Relaxed crystal structures

LaCu2In (Fm-3m), relaxed in PBE:
{"group": "Fm-3m", "cell": {"a": 6.903}, "sites": [["Cu", "8c", 0.25, 0.25, 0.25], ["La", "4a", 0, 0, 0], ["In", "4b", 0.5, 0.5, 0.5]]}

La2AgIn (Fm-3m), relaxed in PBE:
{"group": "Fm-3m", "cell": {"a": 7.829}, "sites": [["La", "8c", 0.25, 0.25, 0.25], ["Ag", "4a", 0, 0, 0], ["In", "4b", 0.5, 0.5, 0.5]]}

YCu2In (Fm-3m), relaxed in PBE:
{"group": "Fm-3m", "cell": {"a": 6.655}, "sites": [["Cu", "8c", 0.25, 0.25, 0.25], ["Y", "4a", 0, 0, 0], ["In", "4b", 0.5, 0.5, 0.5]]}

Ca2IrIn (Fm-3m), relaxed in PBE:
{"group": "Fm-3m", "cell": {"a": 7.212}, "sites": [["Ca", "8c", 0.25, 0.25, 0.25], ["Ir", "4a", 0, 0, 0], ["In", "4b", 0.5, 0.5, 0.5]]}

Ca2PtIn (Fm-3m), relaxed in PBE:
{"group": "Fm-3m", "cell": {"a": 7.32}, "sites": [["Ca", "8c", 0.25, 0.25, 0.25], ["Pt", "4a", 0, 0, 0], ["In", "4b", 0.5, 0.5, 0.5]]}

LaPd2In (Fm-3m), relaxed in PBE:
{"group": "Fm-3m", "cell": {"a": 7.035}, "sites": [["Pd", "8c", 0.25, 0.25, 0.25], ["La", "4a", 0, 0, 0], ["In", "4b", 0.5, 0.5, 0.5]]}

La3In (Fm-3m), relaxed in PBE:
{"group": "Fm-3m", "cell": {"a": 8.072}, "sites": [["La", "8c", 0.25, 0.25, 0.25], ["La", "4a", 0, 0, 0], ["In", "4b", 0.5, 0.5, 0.5]]}

CeRh2In (Fm-3m), relaxed in PBE:
{"group": "Fm-3m", "cell": {"a": 6.751}, "sites": [["Rh", "8c", 0.25, 0.25, 0.25], ["Ce", "4a", 0, 0, 0], ["In", "4b", 0.5, 0.5, 0.5]]}

LaRh2In (Fm-3m), relaxed in PBE:
{"group": "Fm-3m", "cell": {"a": 6.843}, "sites": [["Rh", "8c", 0.25, 0.25, 0.25], ["La", "4a", 0, 0, 0], ["In", "4b", 0.5, 0.5, 0.5]]}
